Relaxed structures: KTlCl2

Films of KTlCl2 with (10-10) faces were cut to different thicknesses. Each has the bulk's composition, and bare surfaces. The in-plane lattice was held at the bulk's, and all atoms relaxed.

The (10-10) surface of KTlCl2 (P-3m1), 3.7 Å film, relaxed in PBEsol (GPAW):
4
Lattice="4.3213 0 0 0 7.6412 0 0 0 15.4955" pbc="T T F"
Cl 0 5.696 6.956
Tl 2.161 0 7.748
K 2.161 3.821 7.748
Cl 0 1.945 8.54

The (10-10) surface of KTlCl2 (P-3m1), 7.5 Å film, relaxed in PBEsol (GPAW):
8
Lattice="4.3213 0 0 0 7.6412 0 0 0 19.2387" pbc="T T F"
Cl 0 5.474 6.854
Tl 2.161 7.356 7.664
K 2.161 3.614 7.857
Cl 0 1.837 9.096
Cl 2.161 5.804 10.142
K 0 4.027 11.382
Tl 0 0.285 11.575
Cl 2.161 2.167 12.385

The (10-10) surface of KTlCl2 (P-3m1), 11.2 Å film, relaxed in PBEsol (GPAW):
12
Lattice="4.3213 0 0 0 7.6412 0 0 0 22.982" pbc="T T F"
Cl 0 5.553 6.824
Tl 2.161 7.384 7.732
K 2.161 3.66 7.78
Cl 0 1.908 9.028
Cl 2.161 5.68 10.196
Tl 0 0 11.491
K 0 3.821 11.491
Cl 2.161 1.961 12.786
Cl 0 5.733 13.954
K 2.161 3.981 15.202
Tl 2.161 0.257 15.25
Cl 0 2.088 16.158

The (10-10) surface of KTlCl2 (P-3m1), 15.0 Å film, relaxed in PBEsol (GPAW):
16
Lattice="4.3213 0 0 0 7.6412 0 0 0 26.7252" pbc="T T F"
Cl 0 5.52 6.83
Tl 2.161 7.378 7.684
K 2.161 3.641 7.809
Cl 0 1.876 9.057
Cl 2.161 5.748 10.159
Tl 0 0.073 11.515
K 0 3.901 11.453
Cl 2.161 2.035 12.682
Cl 0 5.606 14.043
Tl 2.161 7.568 15.211
K 2.161 3.741 15.272
Cl 0 1.894 16.566
Cl 2.161 5.765 17.669
K 0 4 18.917
Tl 0 0.263 19.041
Cl 2.161 2.121 19.896
